Relaxed structures from a DFT study of Mo on S's site in free-standing monolayer MoS2 (2H) under 2% biaxial compression

They can include metastable forms and reference structures, such as a clean host or a free molecule. Learned potentials proposed many of the starting structures, and made any amorphous part.

A slab (Mo37S71, charge -2, net moment 2 μB), relaxed in HSE06:
108
Lattice="18.5239 0 0 -9.262 16.0422 0 0 0 19" pbc="T T F"
S 0.001 1.783 7.675
S 3.133 1.774 7.739
S 15.391 1.769 7.74
S -1.554 4.503 7.742
S 1.559 4.5 7.741
S -7.679 15.12 7.746
S 7.68 15.12 7.745
S 6.19 1.784 7.848
S 12.334 1.784 7.848
S 4.641 4.459 7.833
S 13.88 4.459 7.837
S -3.097 7.141 7.848
S 3.098 7.141 7.848
S -0.001 7.166 7.818
S -6.169 12.463 7.848
S 3.078 12.479 7.849
S 6.169 12.462 7.848
S 9.26 12.459 7.841
S -4.597 15.128 7.815
S 4.593 15.127 7.812
S 9.261 1.781 7.872
S 7.721 4.46 7.878
S 10.806 4.458 7.878
S 6.181 7.136 7.872
S 9.262 7.129 7.887
S 12.344 7.141 7.867
S -4.639 9.797 7.863
S -1.549 9.817 7.861
S 1.552 9.816 7.862
S 4.635 9.799 7.868
S 7.716 9.799 7.873
S 10.814 9.795 7.867
S -3.076 12.472 7.856
S 0 12.477 7.867
S -1.535 15.148 7.855
S 1.541 15.143 7.85
Mo 0 0.014 9.24
Mo -1.532 2.667 9.239
Mo 1.533 2.667 9.241
Mo 3.093 0.008 9.335
Mo 15.431 0.002 9.335
Mo 0.005 5.343 9.334
Mo 4.613 2.667 9.384
Mo 7.713 2.671 9.437
Mo 10.809 2.667 9.437
Mo 13.911 2.663 9.384
Mo -3.078 5.335 9.384
Mo 3.077 5.333 9.384
Mo 6.163 5.347 9.434
Mo 12.361 5.356 9.433
Mo -1.544 8.021 9.411
Mo 1.542 8.017 9.411
Mo 4.629 8.015 9.437
Mo 13.893 8.017 9.437
Mo -6.173 10.696 9.437
Mo -3.096 10.697 9.435
Mo 0.002 10.695 9.432
Mo 3.095 10.707 9.435
Mo 6.171 10.697 9.437
Mo 9.268 10.694 9.433
Mo -7.722 13.381 9.384
Mo -4.627 13.365 9.411
Mo -1.542 13.372 9.432
Mo 1.546 13.371 9.432
Mo 4.626 13.367 9.411
Mo 7.719 13.385 9.384
Mo -3.092 16.039 9.411
Mo 0.007 16.034 9.435
Mo 3.089 16.037 9.411
Mo 9.264 5.346 9.45
Mo 7.718 8.025 9.45
Mo 10.809 8.024 9.45
S 2.969 1.78 10.902
S 15.557 1.775 10.9
S -1.48 4.357 10.896
S 1.483 4.355 10.899
S -7.769 15.258 10.894
S 7.77 15.261 10.896
S 6.139 1.779 10.98
S 9.261 1.776 11.005
S 12.386 1.779 10.98
S 4.594 4.433 10.975
S 13.927 4.433 10.971
S 7.705 4.451 11.008
S 10.822 4.45 11.007
S -3.067 7.098 10.979
S -0.001 7.091 10.951
S 3.067 7.098 10.979
S 6.166 7.126 11.013
S 9.262 7.129 11.018
S 12.36 7.132 11.018
S -4.635 9.799 11.013
S -1.545 9.794 10.994
S 1.548 9.793 10.993
S 4.631 9.801 11.01
S 7.717 9.818 11.013
S 10.813 9.813 11.018
S -6.191 12.51 10.979
S -3.094 12.487 11
S 0 12.477 11
S 3.095 12.494 11.006
S 6.192 12.51 10.979
S 9.261 12.513 10.968
S -4.662 15.165 10.954
S -1.557 15.156 11
S 1.563 15.151 11.005
S 4.658 15.164 10.959
Mo -0.002 1.783 11.325

A slab (Mo37S71, charge +2), relaxed in HSE06:
108
Lattice="18.5239 0 0 -9.262 16.0422 0 0 0 19" pbc="T T F"
S -0.007 1.778 7.772
S -1.539 4.537 7.849
S -7.646 15.114 7.849
S 3.074 1.806 7.946
S 15.367 1.752 7.873
S 1.558 4.433 7.946
S 7.658 15.105 7.873
S 6.17 1.797 8.003
S 9.257 1.792 8.017
S 12.337 1.797 7.997
S 4.635 4.458 8.002
S 7.713 4.459 8.02
S 10.793 4.459 8.009
S 13.874 4.465 7.965
S -3.095 7.144 7.977
S 3.098 7.118 8.003
S 6.174 7.124 8.02
S 9.255 7.125 8.016
S 12.341 7.134 7.999
S 0.016 7.161 7.964
S -4.63 9.804 7.996
S -1.536 9.815 7.992
S 1.559 9.812 8.004
S 4.637 9.794 8.017
S 7.714 9.791 8.009
S 10.805 9.794 7.999
S -6.166 12.463 7.977
S -3.073 12.477 7.992
S 0.012 12.484 8.007
S 3.095 12.475 8.011
S 6.182 12.459 7.998
S 9.26 12.456 7.965
S -4.595 15.149 7.964
S 4.612 15.139 7.989
S -1.529 15.159 8.004
S 1.546 15.158 8.011
Mo 16.96 2.691 9.315
Mo 9.267 16.016 9.316
Mo 3.084 0.014 9.487
Mo 15.449 0.007 9.512
Mo 1.436 2.612 9.476
Mo 13.919 2.691 9.527
Mo -3.078 5.329 9.513
Mo 0.012 5.337 9.487
Mo -1.539 8.017 9.544
Mo -7.729 13.385 9.513
Mo -4.632 13.374 9.544
Mo 7.747 13.382 9.528
Mo 6.173 0.007 9.56
Mo 9.267 0.008 9.582
Mo 12.364 0.011 9.57
Mo 4.598 2.675 9.559
Mo 7.708 2.677 9.586
Mo 10.808 2.681 9.582
Mo 3.073 5.318 9.559
Mo 6.167 5.343 9.589
Mo 9.259 5.348 9.589
Mo 12.352 5.349 9.564
Mo -4.629 8.018 9.563
Mo 1.549 8.016 9.56
Mo 4.629 8.01 9.587
Mo 7.717 8.018 9.589
Mo 10.804 8.02 9.577
Mo -6.176 10.697 9.563
Mo -3.085 10.696 9.564
Mo 0.007 10.696 9.571
Mo 3.097 10.695 9.583
Mo 6.182 10.693 9.583
Mo 9.265 10.695 9.565
Mo -1.539 13.374 9.57
Mo 1.555 13.375 9.58
Mo 4.648 13.375 9.57
S -1.474 4.362 11.025
S -7.764 15.257 11.025
S 2.98 1.765 11.078
S 6.14 1.782 11.138
S 12.385 1.802 11.128
S 15.519 1.772 11.128
S 1.476 4.371 11.078
S 4.604 4.44 11.142
S 13.919 4.463 11.106
S -3.071 7.099 11.107
S 0 7.098 11.096
S 3.07 7.1 11.138
S 12.357 7.13 11.139
S -4.629 9.804 11.132
S -1.542 9.793 11.129
S 1.546 9.794 11.141
S 10.81 9.81 11.139
S -6.192 12.506 11.107
S -3.096 12.484 11.129
S 0.003 12.479 11.142
S 3.104 12.483 11.147
S 6.21 12.498 11.128
S 9.282 12.496 11.107
S -4.658 15.166 11.096
S -1.551 15.157 11.14
S 1.558 15.162 11.147
S 4.658 15.166 11.12
S 7.751 15.229 11.129
Mo -0.617 1.428 11.228
S 9.261 1.788 11.153
S 7.711 4.454 11.16
S 10.815 4.462 11.15
S 6.17 7.124 11.16
S 9.265 7.131 11.157
S 4.636 9.799 11.154
S 7.729 9.808 11.151

A slab (Mo37S71, charge +1, net moment 1 μB), relaxed in HSE06:
108
Lattice="18.5239 0 0 -9.262 16.0422 0 0 0 19" pbc="T T F"
S -0.001 1.782 7.718
S 15.369 1.766 7.803
S -1.538 4.524 7.817
S -7.657 15.122 7.818
S 7.671 15.101 7.804
S 3.088 1.802 7.893
S 12.34 1.803 7.944
S 1.561 4.448 7.892
S 13.881 4.468 7.929
S -3.092 7.141 7.942
S 0.014 7.161 7.922
S -6.167 12.467 7.942
S 6.188 12.459 7.944
S 9.266 12.461 7.929
S -4.597 15.148 7.923
S 4.597 15.132 7.905
S 6.176 1.798 7.959
S 9.26 1.795 7.972
S 4.643 4.463 7.956
S 7.721 4.463 7.981
S 10.8 4.464 7.973
S 3.101 7.124 7.959
S 6.182 7.129 7.981
S 9.263 7.13 7.984
S 12.346 7.136 7.969
S -4.63 9.804 7.965
S -1.539 9.814 7.954
S 1.556 9.81 7.958
S 4.641 9.796 7.972
S 7.723 9.795 7.973
S 10.809 9.799 7.969
S -3.076 12.476 7.954
S 0.007 12.481 7.96
S 3.089 12.469 7.954
S -1.532 15.158 7.959
S 1.537 15.157 7.954
Mo 18.504 0.009 9.27
Mo 16.976 2.652 9.268
Mo 3.086 0.019 9.442
Mo 15.446 0.005 9.407
Mo 1.452 2.621 9.415
Mo 0.016 5.337 9.441
Mo 6.175 0.007 9.516
Mo 9.267 0.007 9.533
Mo 12.361 0.01 9.503
Mo 4.604 2.679 9.51
Mo 7.713 2.679 9.543
Mo 10.814 2.681 9.537
Mo 13.928 2.682 9.476
Mo -3.071 5.327 9.476
Mo 3.078 5.322 9.51
Mo 6.172 5.346 9.547
Mo 12.359 5.348 9.531
Mo -4.623 8.018 9.531
Mo -1.536 8.017 9.507
Mo 1.55 8.018 9.516
Mo 4.632 8.014 9.543
Mo 10.81 8.024 9.547
Mo -6.173 10.703 9.531
Mo -3.083 10.697 9.528
Mo 0.008 10.696 9.527
Mo 3.096 10.696 9.533
Mo 6.185 10.699 9.537
Mo 9.267 10.703 9.531
Mo -7.727 13.393 9.476
Mo -4.631 13.377 9.507
Mo -1.539 13.374 9.527
Mo 1.554 13.375 9.525
Mo 4.645 13.374 9.503
Mo 7.744 13.396 9.477
Mo 9.265 5.35 9.553
Mo 7.722 8.023 9.553
S 2.98 1.773 11.028
S 15.578 1.754 11.033
S -1.463 4.34 10.974
S 1.482 4.369 11.028
S 4.672 15.175 11.036
S -7.778 15.277 10.974
S 7.765 15.29 11.033
S 6.142 1.784 11.092
S 9.267 1.786 11.106
S 12.397 1.792 11.071
S 4.606 4.442 11.095
S 13.931 4.447 11.064
S 7.715 4.454 11.119
S 10.822 4.456 11.112
S -3.063 7.094 11.071
S 0.004 7.094 11.053
S 3.072 7.102 11.091
S 6.171 7.128 11.119
S 9.268 7.134 11.122
S 12.364 7.127 11.106
S -4.625 9.807 11.099
S -1.537 9.794 11.089
S 1.548 9.797 11.094
S 4.636 9.807 11.106
S 7.727 9.818 11.112
S 10.811 9.818 11.107
S -6.193 12.515 11.072
S -3.093 12.488 11.089
S 0.008 12.482 11.094
S 3.108 12.49 11.089
S 6.206 12.515 11.072
S 9.273 12.516 11.065
S -4.66 15.172 11.053
S -1.547 15.159 11.094
S 1.565 15.162 11.089
Mo -0.463 1.519 11.282

A slab (Mo37S71, charge +1, net moment 1 μB), relaxed in HSE06:
108
Lattice="18.5239 0 0 -9.262 16.0422 0 0 0 19" pbc="T T F"
S -0.008 1.778 7.717
S 15.363 1.763 7.805
S -1.545 4.519 7.819
S -7.663 15.118 7.817
S 7.663 15.097 7.803
S 3.083 1.798 7.891
S 12.334 1.799 7.946
S 1.554 4.443 7.892
S 13.874 4.463 7.93
S -3.1 7.137 7.942
S 0.007 7.156 7.923
S -6.174 12.463 7.942
S 6.181 12.455 7.944
S 9.259 12.457 7.929
S -4.603 15.143 7.922
S 4.59 15.128 7.906
S 6.17 1.794 7.958
S 9.254 1.791 7.973
S 4.636 4.459 7.956
S 7.715 4.459 7.981
S 10.794 4.46 7.973
S 3.094 7.119 7.959
S 6.175 7.125 7.981
S 9.256 7.126 7.984
S 12.34 7.131 7.97
S -4.637 9.8 7.965
S -1.546 9.809 7.954
S 1.549 9.806 7.959
S 4.634 9.792 7.973
S 7.716 9.791 7.973
S 10.802 9.794 7.97
S -3.083 12.472 7.954
S 0 12.477 7.96
S 3.082 12.465 7.954
S -1.538 15.154 7.958
S 1.531 15.153 7.954
Mo 18.496 0.004 9.268
Mo 16.971 2.647 9.271
Mo 3.08 0.016 9.441
Mo 15.439 0.001 9.408
Mo 1.446 2.616 9.414
Mo 0.009 5.332 9.442
Mo 6.168 0.003 9.516
Mo 9.261 0.003 9.533
Mo 12.354 0.006 9.504
Mo 4.598 2.675 9.509
Mo 7.706 2.674 9.543
Mo 10.808 2.676 9.538
Mo 13.922 2.678 9.479
Mo 3.072 5.318 9.51
Mo 6.165 5.342 9.547
Mo 12.352 5.343 9.532
Mo 15.446 5.323 9.476
Mo -1.543 8.013 9.507
Mo 1.543 8.013 9.516
Mo 4.626 8.01 9.543
Mo 10.803 8.019 9.547
Mo 13.893 8.014 9.532
Mo -3.09 10.693 9.528
Mo 0 10.692 9.527
Mo 3.089 10.692 9.533
Mo 6.178 10.695 9.537
Mo 9.26 10.699 9.531
Mo 12.344 10.699 9.532
Mo -4.638 13.373 9.507
Mo -1.546 13.37 9.527
Mo 1.547 13.37 9.525
Mo 4.638 13.37 9.503
Mo 7.736 13.391 9.477
Mo 10.789 13.39 9.476
Mo 9.258 5.346 9.553
Mo 7.715 8.019 9.553
S 15.574 1.749 11.034
S 2.975 1.769 11.027
S -1.472 4.337 10.975
S 1.475 4.364 11.027
S 4.665 15.17 11.037
S -7.786 15.276 10.974
S 7.757 15.284 11.033
S 6.136 1.78 11.091
S 9.26 1.781 11.107
S 12.39 1.787 11.073
S 4.6 4.438 11.095
S 7.708 4.45 11.119
S 13.925 4.443 11.066
S 10.815 4.452 11.112
S -3.07 7.091 11.072
S -0.003 7.09 11.053
S 3.066 7.097 11.092
S 6.164 7.124 11.119
S 9.261 7.129 11.122
S 12.357 7.123 11.107
S -4.632 9.803 11.099
S -1.544 9.789 11.089
S 1.541 9.792 11.095
S 4.629 9.802 11.107
S 7.72 9.814 11.112
S 10.804 9.814 11.107
S -6.2 12.512 11.072
S -3.1 12.484 11.089
S 0.001 12.478 11.094
S 3.1 12.486 11.089
S 6.199 12.51 11.072
S 9.266 12.512 11.065
S -4.667 15.168 11.053
S -1.555 15.154 11.094
S 1.558 15.158 11.09
Mo -0.463 1.506 11.283

A slab (Mo37S71, net moment 2 μB), relaxed in HSE06:
108
Lattice="18.5239 0 0 -9.262 16.0422 0 0 0 19" pbc="T T F"
S -0.004 1.783 7.702
S 3.124 1.774 7.807
S 15.384 1.771 7.799
S -1.555 4.49 7.817
S 1.549 4.488 7.816
S -7.686 15.119 7.804
S 7.674 15.113 7.795
S 6.184 1.786 7.9
S 9.257 1.785 7.922
S 12.329 1.788 7.899
S 4.64 4.466 7.896
S 7.721 4.461 7.93
S 10.799 4.462 7.933
S 13.88 4.466 7.903
S -3.102 7.128 7.921
S 3.093 7.133 7.911
S 6.178 7.134 7.934
S 9.261 7.133 7.947
S 12.342 7.133 7.942
S -0.006 7.155 7.889
S -4.641 9.797 7.942
S -1.555 9.803 7.925
S 1.54 9.804 7.92
S 4.631 9.798 7.931
S 7.718 9.799 7.938
S 10.802 9.799 7.943
S -6.184 12.463 7.919
S -3.091 12.463 7.921
S -0.009 12.469 7.921
S 3.074 12.462 7.912
S 6.171 12.459 7.906
S 9.261 12.465 7.906
S -4.605 15.129 7.877
S -1.541 15.143 7.912
S 1.525 15.143 7.908
S 4.588 15.126 7.866
Mo -0.013 0.032 9.28
Mo -1.525 2.639 9.299
Mo 1.512 2.646 9.309
Mo 3.084 0.008 9.392
Mo 15.425 0 9.381
Mo 4.613 2.672 9.442
Mo 13.901 2.668 9.442
Mo 0 5.333 9.405
Mo 3.073 5.327 9.45
Mo 7.718 13.387 9.448
Mo 6.169 0 9.465
Mo 7.71 2.672 9.489
Mo 10.804 2.671 9.49
Mo 6.168 5.344 9.491
Mo 9.259 5.346 9.508
Mo 12.351 5.342 9.498
Mo 15.448 5.321 9.459
Mo -1.548 8.011 9.481
Mo 1.539 8.012 9.476
Mo 4.624 8.014 9.497
Mo 7.714 8.022 9.512
Mo 10.803 8.021 9.517
Mo 13.892 8.012 9.508
Mo -3.093 10.69 9.501
Mo -0.006 10.688 9.492
Mo 3.082 10.69 9.492
Mo 6.172 10.698 9.497
Mo 9.258 10.703 9.502
Mo 12.341 10.7 9.508
Mo -7.733 13.395 9.457
Mo -4.64 13.37 9.475
Mo -1.551 13.365 9.488
Mo 1.538 13.365 9.483
Mo 4.626 13.366 9.463
Mo -0.006 16.04 9.485
Mo 3.08 16.04 9.459
S 2.985 1.776 10.958
S 6.138 1.781 11.034
S 12.375 1.776 11.032
S 15.531 1.762 10.953
S -1.471 4.34 10.972
S 1.482 4.354 10.967
S 4.601 4.435 11.029
S 13.916 4.428 11.035
S -0.001 7.085 11.02
S 3.067 7.094 11.043
S -6.198 12.514 11.048
S 3.09 12.483 11.049
S 6.183 12.509 11.038
S 9.253 12.518 11.037
S -4.665 15.173 11.01
S -1.558 15.155 11.048
S 1.548 15.153 11.045
S 4.651 15.167 11
S -7.773 15.284 10.964
S 7.75 15.266 10.953
S 9.257 1.778 11.056
S 7.705 4.448 11.066
S 10.81 4.445 11.068
S -3.072 7.09 11.051
S 6.162 7.121 11.07
S 9.256 7.127 11.082
S 12.353 7.118 11.078
S -4.634 9.802 11.074
S -1.546 9.788 11.061
S 1.538 9.788 11.056
S 4.624 9.802 11.064
S 7.712 9.815 11.074
S 10.798 9.815 11.079
S -3.101 12.485 11.057
S -0.005 12.476 11.056
Mo -0.043 1.691 11.298

A slab (Mo37S71, charge +2), relaxed in rev-vdW-DF2:
108
Lattice="18.6397 0 0 -9.3199 16.1425 0 0 0 19" pbc="T T F"
S -0.009 1.788 7.762
S -1.549 4.571 7.845
S -7.688 15.205 7.844
S 3.095 1.814 7.946
S 15.456 1.759 7.863
S 1.566 4.463 7.947
S 7.697 15.196 7.862
S 6.208 1.807 8.006
S 9.312 1.802 8.023
S 12.408 1.806 7.999
S 4.663 4.486 8.005
S 7.759 4.485 8.025
S 10.857 4.485 8.013
S 13.957 4.492 7.964
S -3.118 7.189 7.98
S 0.014 7.207 7.968
S 3.116 7.162 8.007
S 6.211 7.167 8.025
S 9.31 7.168 8.021
S 12.415 7.178 8.003
S 7.76 9.85 8.013
S -4.661 9.864 8.002
S -1.548 9.876 7.998
S 1.567 9.872 8.011
S 4.663 9.853 8.023
S 10.871 9.853 8.003
S -6.206 12.538 7.98
S 6.215 12.532 7.999
S 9.316 12.531 7.963
S -3.094 12.554 7.998
S 0.01 12.561 8.014
S 3.112 12.552 8.017
S -4.624 15.241 7.968
S 4.635 15.231 7.99
S -1.54 15.253 8.011
S 1.553 15.252 8.018
Mo 17.058 2.708 9.321
Mo 9.321 16.109 9.32
Mo 3.102 0.014 9.508
Mo 15.545 0.007 9.526
Mo 1.444 2.626 9.496
Mo 14.005 2.704 9.546
Mo 0.009 5.369 9.508
Mo 15.541 5.359 9.532
Mo 7.791 13.466 9.545
Mo 10.858 13.47 9.532
Mo 6.21 0.007 9.587
Mo 9.324 0.008 9.61
Mo 12.439 0.011 9.595
Mo 4.626 2.689 9.582
Mo 7.754 2.693 9.613
Mo 10.873 2.697 9.608
Mo 3.089 5.351 9.582
Mo 6.203 5.375 9.615
Mo 9.314 5.38 9.615
Mo 12.426 5.381 9.588
Mo -1.551 8.065 9.57
Mo 1.557 8.064 9.587
Mo 4.656 8.058 9.613
Mo 7.763 8.067 9.615
Mo 10.869 8.069 9.603
Mo 13.979 8.066 9.589
Mo -3.107 10.762 9.591
Mo 0.005 10.761 9.598
Mo 3.115 10.761 9.61
Mo 6.219 10.758 9.607
Mo 9.32 10.761 9.588
Mo 12.422 10.763 9.589
Mo -4.664 13.457 9.57
Mo -1.551 13.457 9.598
Mo 1.564 13.458 9.608
Mo 4.676 13.457 9.595
S 2.993 1.776 11.121
S -1.485 4.382 11.064
S 1.481 4.393 11.121
S 14.006 4.487 11.148
S -0.003 7.138 11.141
S 9.335 12.576 11.148
S -4.692 15.26 11.141
S -7.821 15.358 11.064
Mo -0.608 1.439 11.238
S 6.175 1.793 11.185
S 9.317 1.8 11.202
S 12.464 1.814 11.172
S 15.618 1.784 11.166
S 4.628 4.465 11.186
S 7.757 4.482 11.208
S 10.882 4.489 11.197
S -3.092 7.137 11.152
S 3.087 7.142 11.185
S 6.206 7.167 11.208
S 9.321 7.175 11.204
S 12.432 7.172 11.186
S -4.661 9.864 11.179
S -1.554 9.851 11.176
S 1.554 9.853 11.189
S 4.664 9.859 11.201
S 7.776 9.869 11.197
S 10.874 9.871 11.185
S -6.238 12.587 11.152
S -3.119 12.561 11.176
S 0.002 12.556 11.191
S 3.124 12.562 11.194
S 6.25 12.577 11.172
S -1.563 15.252 11.189
S 1.568 15.257 11.195
S 4.691 15.263 11.163
S 7.8 15.322 11.165

A slab (Mo37S71, charge +1, net moment 1 μB), relaxed in rev-vdW-DF2:
108
Lattice="18.6397 0 0 -9.3199 16.1425 0 0 0 19" pbc="T T F"
S -0.005 1.791 7.708
S 15.457 1.773 7.797
S -1.552 4.553 7.818
S -7.706 15.212 7.817
S 7.709 15.19 7.796
S 3.107 1.809 7.89
S 12.41 1.811 7.944
S 1.567 4.476 7.89
S 13.964 4.494 7.931
S -3.117 7.184 7.95
S 0.009 7.203 7.927
S -6.211 12.542 7.95
S 6.22 12.532 7.944
S 9.321 12.536 7.931
S -4.63 15.238 7.927
S 4.616 15.22 7.902
S 6.213 1.805 7.96
S 9.314 1.803 7.975
S 4.669 4.489 7.956
S 7.766 4.489 7.983
S 10.865 4.49 7.976
S 3.116 7.168 7.96
S 6.217 7.172 7.983
S 9.318 7.173 7.988
S 12.42 7.178 7.976
S -4.664 9.862 7.975
S -1.555 9.872 7.962
S 1.559 9.868 7.963
S 4.665 9.854 7.975
S 7.768 9.854 7.976
S 10.873 9.858 7.976
S -3.102 12.55 7.962
S 3.101 12.542 7.956
S 0 12.555 7.965
S -1.547 15.249 7.963
S 1.54 15.248 7.956
Mo 18.612 0.005 9.281
Mo 17.077 2.664 9.282
Mo 15.534 0.001 9.422
Mo 1.459 2.635 9.432
Mo 3.101 0.019 9.463
Mo 6.209 0.005 9.541
Mo 12.433 0.007 9.524
Mo 4.63 2.692 9.53
Mo 14.012 2.693 9.496
Mo -3.091 5.354 9.5
Mo 0.013 5.366 9.464
Mo 3.093 5.354 9.53
Mo -1.551 8.063 9.534
Mo 1.556 8.064 9.541
Mo -7.782 13.48 9.5
Mo -4.666 13.459 9.535
Mo 1.558 13.455 9.549
Mo 4.669 13.454 9.523
Mo 7.785 13.478 9.495
Mo 9.32 0.005 9.557
Mo 7.757 2.693 9.566
Mo 10.877 2.694 9.56
Mo 6.207 5.377 9.569
Mo 9.319 5.38 9.577
Mo 12.432 5.377 9.557
Mo -4.657 8.064 9.561
Mo 4.657 8.061 9.566
Mo 7.766 8.071 9.577
Mo 10.873 8.071 9.574
Mo -6.218 10.768 9.561
Mo -3.108 10.761 9.558
Mo 0.002 10.759 9.554
Mo 3.111 10.759 9.557
Mo 6.218 10.763 9.56
Mo 9.32 10.768 9.557
Mo -1.554 13.455 9.554
S -1.472 4.355 11.018
S -7.838 15.383 11.018
S 2.993 1.786 11.068
S 6.176 1.794 11.135
S 12.472 1.799 11.114
S 15.671 1.757 11.074
S 1.49 4.388 11.068
S 4.63 4.467 11.136
S 14.016 4.466 11.108
S -3.085 7.13 11.12
S 0.001 7.132 11.099
S 3.088 7.141 11.135
S -4.659 9.865 11.149
S -1.551 9.851 11.138
S 1.554 9.854 11.141
S -6.241 12.596 11.12
S -3.118 12.564 11.138
S 0.004 12.557 11.141
S 3.123 12.566 11.133
S 6.241 12.592 11.113
S 9.322 12.596 11.108
S -4.696 15.268 11.099
S -1.562 15.252 11.141
S 1.571 15.255 11.133
S 4.697 15.267 11.077
S 7.803 15.381 11.073
S 9.321 1.794 11.151
S 7.758 4.48 11.163
S 10.885 4.481 11.157
S 6.205 7.169 11.163
S 9.32 7.175 11.168
S 12.436 7.167 11.155
S 4.661 9.865 11.151
S 7.769 9.877 11.157
S 10.871 9.877 11.155
Mo -0.47 1.518 11.292

A slab (Mo37S71, net moment 2 μB), relaxed in rev-vdW-DF2:
108
Lattice="18.6397 0 0 -9.3199 16.1425 0 0 0 19" pbc="T T F"
S 0.003 1.79 7.696
S 3.142 1.78 7.832
S 15.478 1.767 7.804
S -1.564 4.545 7.796
S 1.574 4.529 7.809
S -7.745 15.221 7.834
S 7.742 15.209 7.82
S 6.22 1.8 7.942
S 12.414 1.801 7.936
S 4.677 4.484 7.92
S 13.97 4.485 7.92
S -3.123 7.182 7.925
S 0.001 7.223 7.88
S 3.124 7.185 7.917
S -1.562 9.879 7.934
S 1.556 9.879 7.929
S 4.665 9.861 7.944
S -6.214 12.543 7.934
S 3.096 12.548 7.932
S 6.21 12.536 7.919
S 9.324 12.535 7.915
S -3.106 12.551 7.944
S -0.005 12.56 7.943
S -4.635 15.231 7.909
S -1.549 15.249 7.948
S 1.539 15.248 7.942
S 4.621 15.222 7.89
S 9.318 1.799 7.964
S 7.774 4.482 7.965
S 10.871 4.483 7.965
S 6.223 7.171 7.955
S 9.323 7.168 7.971
S 12.422 7.171 7.961
S -4.666 9.862 7.955
S 7.77 9.853 7.953
S 10.875 9.854 7.958
Mo -0.014 0.047 9.342
Mo -1.523 2.678 9.288
Mo 1.506 2.685 9.327
Mo 3.092 0.002 9.444
Mo 0.009 5.384 9.41
Mo 6.219 16.129 9.422
Mo 6.204 0.002 9.524
Mo 9.318 0 9.544
Mo 12.431 -0.001 9.513
Mo 4.628 2.686 9.497
Mo 14.012 2.679 9.49
Mo -3.085 5.363 9.481
Mo 3.095 5.369 9.478
Mo 6.208 5.375 9.54
Mo 12.437 5.373 9.542
Mo -4.655 8.064 9.541
Mo -1.553 8.069 9.502
Mo 1.555 8.071 9.499
Mo 4.658 8.066 9.532
Mo -6.217 10.766 9.543
Mo -3.109 10.762 9.536
Mo -0.001 10.761 9.526
Mo 3.107 10.76 9.527
Mo 6.216 10.763 9.532
Mo 9.32 10.764 9.535
Mo 4.661 13.449 9.504
Mo -7.779 13.473 9.49
Mo -4.667 13.455 9.519
Mo -1.558 13.454 9.536
Mo 1.553 13.452 9.53
Mo 7.772 13.464 9.479
Mo 7.758 2.689 9.552
Mo 10.882 2.688 9.55
Mo 9.322 5.376 9.561
Mo 7.767 8.068 9.553
Mo 10.876 8.068 9.557
S 2.957 1.786 11.026
S 15.693 1.762 11.013
S -1.454 4.372 11.004
S 1.481 4.392 11.009
S 7.815 15.342 11.014
S -7.834 15.358 11.024
S 6.166 1.795 11.114
S 9.32 1.79 11.138
S 12.476 1.788 11.108
S 4.62 4.469 11.094
S 7.754 4.48 11.142
S 10.889 4.477 11.142
S 14.027 4.459 11.091
S -3.079 7.138 11.098
S 0.004 7.136 11.057
S 3.085 7.145 11.093
S 6.201 7.168 11.132
S 9.32 7.174 11.148
S 12.441 7.164 11.138
S -1.55 9.849 11.112
S -4.658 9.864 11.129
S 1.552 9.851 11.108
S 4.658 9.865 11.12
S 7.766 9.876 11.131
S 10.871 9.875 11.136
S -6.239 12.589 11.107
S -3.119 12.561 11.121
S 0 12.552 11.12
S 3.117 12.559 11.111
S 6.231 12.584 11.095
S 9.314 12.59 11.091
S -1.568 15.249 11.125
S 1.567 15.247 11.12
S -4.703 15.265 11.083
S 4.698 15.257 11.067
Mo -0.112 1.914 11.304
